Relaxed point defects in RuGa3 (P42/mnm)

Each is one defect in a periodic cell, named by the atoms that it adds and removes. Nearby atoms may have rearranged, and its site needn't be the most stable one. Unless it was free, the lattice is the bulk crystal's, which may come from another functional.

Ga in place of one Ru atom (Ga49Ru15, charge +1), relaxed in r2SCAN:
64
Lattice="6.4605 6.4605 -6.7273 6.4605 -6.4605 -6.7273 -6.4605 6.4605 -6.7273" pbc="T T T"
Ga 7.365 5.319 -18.582
Ga 5.273 7.391 -18.636
Ga 6.484 3.184 -16.688
Ga 3.196 6.487 -16.701
Ga 8.724 2.246 -15.224
Ga 4.316 4.305 -15.237
Ga 2.24 8.735 -15.223
Ga 2.45 2.498 -14.896
Ga 1.003 0.999 -13.458
Ru 7.489 1.058 -13.457
Ga 6.481 3.265 -13.456
Ru 5.505 5.494 -13.456
Ga 3.264 6.475 -13.456
Ru 1.047 7.502 -13.458
Ga 2.443 2.489 -12.008
Ga 5.407 0.971 -11.935
Ga 0.992 5.412 -11.94
Ga 7.469 -0.978 -11.83
Ga -0.999 7.457 -11.827
Ga 8.724 2.245 -11.688
Ga 4.311 4.301 -11.683
Ga 2.238 8.734 -11.691
Ga 3.145 0.074 -10.224
Ga 0.078 3.15 -10.217
Ga 6.485 3.182 -10.227
Ga 3.197 6.487 -10.21
Ru 2.22 -2.17 -10.113
Ru 8.684 -2.179 -10.054
Ru -2.182 2.214 -10.115
Ru 4.263 2.208 -10.147
Ru 2.225 4.282 -10.133
Ga 6.538 -3.313 -9.969
Ga -3.315 6.535 -9.963
Ru -2.197 8.669 -10.038
Ga 4.198 -2.1 -8.578
Ga 2.226 2.24 -8.57
Ga -2.097 4.185 -8.565
Ga 4.229 4.203 -8.547
Ga 5.461 0.995 -8.359
Ga 1.01 5.484 -8.356
Ga 1.054 -0.956 -8.307
Ga -0.962 1.044 -8.312
Ga 7.362 5.322 -8.335
Ga 5.266 7.399 -8.269
Ga 7.452 -1.051 -8.246
Ga -1.055 7.432 -8.25
Ga 5.869 -3.343 -6.733
Ru 5.403 -0.987 -6.729
Ga 3.26 0.106 -6.729
Ru 1.069 1.075 -6.73
Ga 6.381 3.168 -6.731
Ga 0.122 3.261 -6.73
Ru -0.97 5.393 -6.729
Ru 5.427 5.401 -6.73
Ga -3.318 5.937 -6.725
Ga 3.157 6.345 -6.727
Ga 1.055 -0.956 -5.152
Ga -0.961 1.044 -5.146
Ga 4.199 -2.101 -4.881
Ga 2.224 2.237 -4.885
Ga -2.097 4.182 -4.894
Ga 4.227 4.201 -4.914
Ru 2.22 -2.17 -3.344
Ru -2.183 2.214 -3.345

Ga in place of one Ru atom (Ga49Ru15, charge +3), relaxed in r2SCAN:
64
Lattice="6.4605 6.4605 -6.7273 6.4605 -6.4605 -6.7273 -6.4605 6.4605 -6.7273" pbc="T T T"
Ga 7.332 5.239 -18.524
Ga 5.208 7.308 -18.533
Ru 4.259 8.651 -16.827
Ga 6.477 3.151 -16.672
Ga 3.147 6.477 -16.695
Ga 4.318 4.311 -15.265
Ga 8.714 2.234 -15.209
Ga 2.214 8.727 -15.225
Ga 2.454 2.467 -14.936
Ga 0.917 0.927 -13.456
Ru 7.473 1.038 -13.457
Ga 6.462 3.251 -13.456
Ru 5.476 5.473 -13.456
Ga 3.258 6.487 -13.456
Ru 1.029 7.501 -13.457
Ga 2.442 2.455 -11.962
Ga 5.45 0.991 -11.892
Ga 1.009 5.48 -11.89
Ga 7.436 -0.997 -11.84
Ga -1.01 7.438 -11.839
Ga 8.713 2.233 -11.704
Ga 4.311 4.306 -11.656
Ga 2.214 8.726 -11.689
Ga 3.163 0.043 -10.165
Ga 0.043 3.155 -10.175
Ga 6.478 3.15 -10.244
Ga 3.145 6.477 -10.22
Ru 2.206 -2.188 -10.089
Ru 8.669 -2.198 -10.067
Ru 4.251 2.203 -10.119
Ru 2.208 4.263 -10.119
Ru -2.209 8.663 -10.066
Ru 4.259 8.65 -10.085
Ga 4.213 -2.197 -8.519
Ga 2.213 2.23 -8.549
Ga -2.184 4.198 -8.529
Ga 4.214 4.195 -8.537
Ga 7.336 5.239 -8.388
Ga 5.208 7.309 -8.38
Ga 1.035 -0.969 -8.295
Ga 7.471 -0.978 -8.298
Ga -0.973 1.033 -8.299
Ga 5.45 0.977 -8.348
Ga 0.976 5.462 -8.345
Ga -1.01 7.449 -8.295
Ga 6.458 -3.194 -6.738
Ru 5.43 -1.023 -6.73
Ga 3.252 0.048 -6.729
Ru 1.054 1.064 -6.729
Ga 6.349 3.154 -6.732
Ga 0.046 3.25 -6.729
Ru -1.023 5.415 -6.728
Ru 5.46 5.448 -6.731
Ga 3.13 6.315 -6.729
Ga -3.219 6.413 -6.727
Ga 1.034 -0.968 -5.162
Ga -0.974 1.033 -5.158
Ga 4.214 -2.199 -4.942
Ga 2.213 2.228 -4.907
Ga -2.185 4.197 -4.929
Ga 4.213 4.193 -4.925
Ru 2.207 -2.188 -3.371
Ga 3.164 0.042 -3.295
Ga 0.045 3.154 -3.283

Ga in place of one Ru atom (Ga49Ru15, charge -1), loosely relaxed in r2SCAN:
64
Lattice="6.4605 6.4605 -6.7273 6.4605 -6.4605 -6.7273 -6.4605 6.4605 -6.7273" pbc="T T T"
Ga 7.458 5.361 -18.579
Ga 5.303 7.456 -18.596
Ga 3.187 6.491 -16.752
Ga 6.47 3.228 -16.73
Ga 8.724 2.238 -15.23
Ga 2.294 2.286 -15.187
Ga 4.218 4.22 -15.189
Ga 2.206 8.717 -15.24
Ga 1.026 1.038 -13.457
Ru 7.492 1.054 -13.458
Ga 6.481 3.254 -13.456
Ru 5.468 5.459 -13.457
Ga 3.246 6.471 -13.455
Ru 1.039 7.491 -13.456
Ga 7.487 -0.972 -11.855
Ga 5.448 0.986 -11.902
Ga 0.993 5.413 -11.913
Ga -0.988 7.449 -11.842
Ga 8.722 2.231 -11.68
Ga 2.29 2.279 -11.722
Ga 4.219 4.216 -11.727
Ga 2.206 8.723 -11.679
Ga 3.186 0.044 -10.229
Ga 0.052 3.152 -10.202
Ga 6.474 3.224 -10.185
Ga 3.194 6.485 -10.162
Ru 2.212 -2.189 -10.076
Ru 8.677 -2.178 -10.088
Ru -2.212 2.225 -10.057
Ru 4.287 2.203 -10.105
Ru 2.223 4.279 -10.099
Ru -2.177 8.667 -10.082
Ga 6.511 -3.315 -9.986
Ga -3.274 6.505 -9.967
Ga 4.232 -2.089 -8.608
Ga -2.115 4.216 -8.557
Ga 2.25 2.248 -8.534
Ga 4.267 4.247 -8.528
Ga 1.032 -0.962 -8.302
Ga 7.456 -1.048 -8.269
Ga -0.985 1.015 -8.303
Ga 5.471 0.992 -8.341
Ga 7.451 5.354 -8.343
Ga 1.035 5.487 -8.329
Ga -1.013 7.436 -8.291
Ga 5.294 7.474 -8.294
Ga 5.891 -3.35 -6.731
Ru 5.417 -0.999 -6.73
Ga 3.252 0.071 -6.729
Ru 1.052 1.065 -6.729
Ga 6.401 3.199 -6.726
Ga 0.08 3.253 -6.729
Ru -0.965 5.411 -6.725
Ru 5.525 5.491 -6.727
Ga -3.276 6.102 -6.72
Ga 3.229 6.44 -6.717
Ga 1.031 -0.963 -5.158
Ga -0.985 1.014 -5.156
Ga 4.234 -2.09 -4.855
Ga 2.246 2.251 -4.925
Ga -2.115 4.204 -4.905
Ga 4.256 4.245 -4.935
Ru 2.215 -2.189 -3.389
Ru -2.216 2.217 -3.401

Ga in place of one Ru atom (Ga49Ru15, charge +2, atomic moments summing to 0.7 μB), relaxed in r2SCAN:
64
Lattice="6.4605 6.4605 -6.7273 6.4605 -6.4605 -6.7273 -6.4605 6.4605 -6.7273" pbc="T T T"
Ga 7.356 5.297 -18.561
Ga 5.258 7.35 -18.589
Ga 6.478 3.173 -16.685
Ga 3.169 6.478 -16.706
Ga 8.711 2.239 -15.217
Ga 4.312 4.301 -15.244
Ga 2.226 8.724 -15.226
Ga 2.442 2.473 -14.921
Ga 0.979 0.979 -13.458
Ru 7.479 1.047 -13.457
Ga 6.468 3.255 -13.456
Ru 5.489 5.484 -13.456
Ga 3.26 6.478 -13.456
Ru 1.04 7.498 -13.457
Ga 2.436 2.468 -11.986
Ga 5.408 0.973 -11.927
Ga 0.991 5.426 -11.927
Ga 7.458 -0.988 -11.833
Ga -1 7.455 -11.829
Ga 8.71 2.238 -11.695
Ga 4.307 4.298 -11.674
Ga 2.225 8.723 -11.687
Ga 3.151 0.062 -10.202
Ga 0.064 3.142 -10.201
Ga 6.478 3.17 -10.23
Ga 3.169 6.479 -10.206
Ru 2.214 -2.179 -10.105
Ru 8.673 -2.191 -10.053
Ru -2.194 2.201 -10.114
Ru 4.255 2.205 -10.138
Ru 2.212 4.27 -10.133
Ga 6.525 -3.319 -9.986
Ga -3.307 6.521 -9.986
Ru -2.204 8.665 -10.047
Ga 4.196 -2.124 -8.557
Ga 2.218 2.232 -8.565
Ga -2.119 4.184 -8.561
Ga 4.219 4.196 -8.541
Ga 5.459 0.994 -8.357
Ga 7.357 5.298 -8.354
Ga 0.998 5.473 -8.351
Ga 1.042 -0.963 -8.304
Ga 7.453 -1.035 -8.259
Ga -0.969 1.038 -8.309
Ga -1.053 7.433 -8.258
Ga 5.255 7.353 -8.321
Ga 6.027 -3.301 -6.738
Ru 5.405 -0.99 -6.73
Ga 3.253 0.091 -6.728
Ru 1.059 1.067 -6.729
Ga 6.377 3.165 -6.731
Ga 0.095 3.253 -6.729
Ru -0.986 5.391 -6.728
Ru 5.438 5.417 -6.73
Ga -3.302 6.023 -6.725
Ga 3.148 6.338 -6.728
Ga 1.041 -0.963 -5.154
Ga -0.969 1.038 -5.148
Ga 4.197 -2.13 -4.906
Ga 2.217 2.231 -4.891
Ga -2.12 4.181 -4.899
Ga 4.218 4.194 -4.92
Ru 2.215 -2.18 -3.355
Ru -2.195 2.201 -3.344
